Relaxed surfaces of AlHg (P4/nmm)

Miller indices refer to the conventional cell with roughly a = 3.0 Å, c = 8.5 Å. A slab's termination, or an adsorbate's site, needn't be the most stable one. Unless it was free, the lattice is the bulk crystal's, which may come from another functional.

A (102) slab (8 Al and 8 Hg atoms), relaxed in r2SCAN:
16
Lattice="3.063 0 0 0 10.3999 0 0 0 21.785" pbc="T T F"
Hg 0.557 0.692 6.522
Hg 0.557 3.664 6.709
Al 0.557 8.396 7.309
Al 2.088 6.086 7.435
Hg 0.557 2.072 9.505
Hg 2.088 9.651 9.506
Al 0.557 6.918 9.652
Al 2.088 4.543 9.761
Al 0.557 5.378 11.968
Al 2.088 3.003 12.077
Hg 0.557 0.271 12.222
Hg 2.088 7.85 12.224
Al 0.557 3.836 14.293
Al 2.088 1.526 14.42
Hg 2.088 6.258 15.02
Hg 2.088 9.23 15.207

A (102) slab with Cl added as an adsorbate (16 Al, 1 Cl and 16 Hg atoms), relaxed in r2SCAN with the first 16 atoms held:
33
Lattice="6.1259 0 0 0 10.3999 0 0 0 21.785" pbc="T T F"
Hg 0.557 0.692 5.272
Hg 3.62 0.692 5.272
Hg 0.557 3.664 5.459
Hg 3.62 3.664 5.459
Al 0.557 8.396 6.059
Al 3.62 8.396 6.059
Al 2.088 6.086 6.185
Al 5.151 6.086 6.185
Hg 0.557 2.072 8.255
Hg 3.62 2.072 8.255
Hg 2.088 9.651 8.256
Hg 5.151 9.651 8.256
Al 0.557 6.918 8.402
Al 3.62 6.918 8.402
Al 2.088 4.543 8.511
Al 5.151 4.543 8.511
Al 0.58 5.384 10.712
Al 3.597 5.384 10.712
Al 2.088 2.9 10.807
Al 5.151 2.946 10.803
Hg 2.088 7.923 10.868
Hg 5.151 7.9 10.88
Hg 0.583 0.347 11.025
Hg 3.594 0.347 11.025
Al 0.579 3.826 12.996
Al 3.598 3.826 12.996
Al 5.151 1.537 13.226
Hg 5.151 6.244 13.637
Hg 2.088 6.404 13.657
Hg 2.088 9.398 13.818
Hg 5.151 9.213 13.931
Al 2.088 1.746 14.045
Cl 2.088 1.954 16.176

A (102) slab with Cl added as an adsorbate (16 Al, 1 Cl and 16 Hg atoms), relaxed in r2SCAN with the first 16 atoms held:
33
Lattice="6.1259 0 0 0 10.3999 0 0 0 21.785" pbc="T T F"
Hg 0.557 0.692 5.272
Hg 3.62 0.692 5.272
Hg 0.557 3.664 5.459
Hg 3.62 3.664 5.459
Al 0.557 8.396 6.059
Al 3.62 8.396 6.059
Al 2.088 6.086 6.185
Al 5.151 6.086 6.185
Hg 0.557 2.072 8.255
Hg 3.62 2.072 8.255
Hg 2.088 9.651 8.256
Hg 5.151 9.651 8.256
Al 0.557 6.918 8.402
Al 3.62 6.918 8.402
Al 2.088 4.543 8.511
Al 5.151 4.543 8.511
Al 0.569 5.382 10.723
Al 3.602 5.384 10.717
Al 2.07 2.978 10.777
Al 5.137 3.018 10.873
Hg 5.165 7.796 10.892
Hg 2.101 7.861 10.865
Hg 5.103 0.263 10.998
Hg 2.037 0.329 11.213
Al 0.652 3.774 13.03
Al 3.512 3.761 13.015
Al 5.161 1.604 13.387
Hg 0.18 6.437 13.693
Hg 3.26 6.415 13.683
Hg 2.579 9.218 13.936
Al 2.131 1.575 14.018
Hg 5.649 9.304 14.035
Cl 2.034 1.777 16.157

A (102) slab (16 Al and 16 Hg atoms), relaxed in r2SCAN with the first 16 atoms held:
32
Lattice="6.1259 0 0 0 10.3999 0 0 0 21.785" pbc="T T F"
Hg 0.557 0.692 5.272
Hg 3.62 0.692 5.272
Hg 0.557 3.664 5.459
Hg 3.62 3.664 5.459
Al 0.557 8.396 6.059
Al 3.62 8.396 6.059
Al 2.088 6.086 6.185
Al 5.151 6.086 6.185
Hg 0.557 2.072 8.255
Hg 3.62 2.072 8.255
Hg 2.088 9.651 8.256
Hg 5.151 9.651 8.256
Al 0.557 6.918 8.402
Al 3.62 6.918 8.402
Al 2.088 4.543 8.511
Al 5.151 4.543 8.511
Al 0.547 5.412 10.709
Al 3.607 5.413 10.71
Al 2.069 3.058 10.863
Al 5.131 3.056 10.862
Hg 2.067 7.833 10.896
Hg 5.129 7.829 10.898
Hg 2.029 0.305 10.998
Hg 5.093 0.3 10.995
Al 0.556 3.929 13.062
Al 3.616 3.93 13.064
Al 2.107 1.672 13.365
Al 5.171 1.671 13.361
Hg 0.15 6.583 13.734
Hg 3.21 6.583 13.744
Hg 5.628 9.406 14.045
Hg 2.565 9.409 14.055
